Relaxed structures from a DFT study of the gas-phase insertion MoH2Cp2 + SiCl2 → MoH(SiHCl2)Cp2

They can include metastable forms and fragments. Learned potentials proposed many of the starting structures.

The reactants' complex (10 C, 2 Cl, 12 H, 1 Mo and 1 Si atoms, singlet), relaxed in ωB97X-D3(BJ):
26
pbc="F F F"
Mo 0.041 0.031 -0.145
C 1.197 -1.793 -0.709
H 2.253 -1.762 -0.969
C 0.106 -1.66 -1.628
H 0.172 -1.512 -2.703
C -1.096 -1.828 -0.874
H -2.113 -1.782 -1.258
C -0.746 -2.061 0.482
H -1.456 -2.189 1.297
C 0.668 -2.031 0.602
H 1.234 -2.189 1.517
C 2.016 1.037 -0.447
H 2.913 0.49 -0.728
C 1.604 1.327 0.895
H 2.109 1.038 1.814
C 0.429 2.119 0.804
H -0.151 2.488 1.651
C 0.1 2.303 -0.565
H -0.766 2.848 -0.935
C 1.08 1.631 -1.355
H 1.126 1.619 -2.442
H -1.34 0.481 -0.958
H -0.937 0.142 1.25
Cl -3.731 -0.682 0.91
Si -2.522 1.059 1.184
Cl -2.189 0.877 3.309
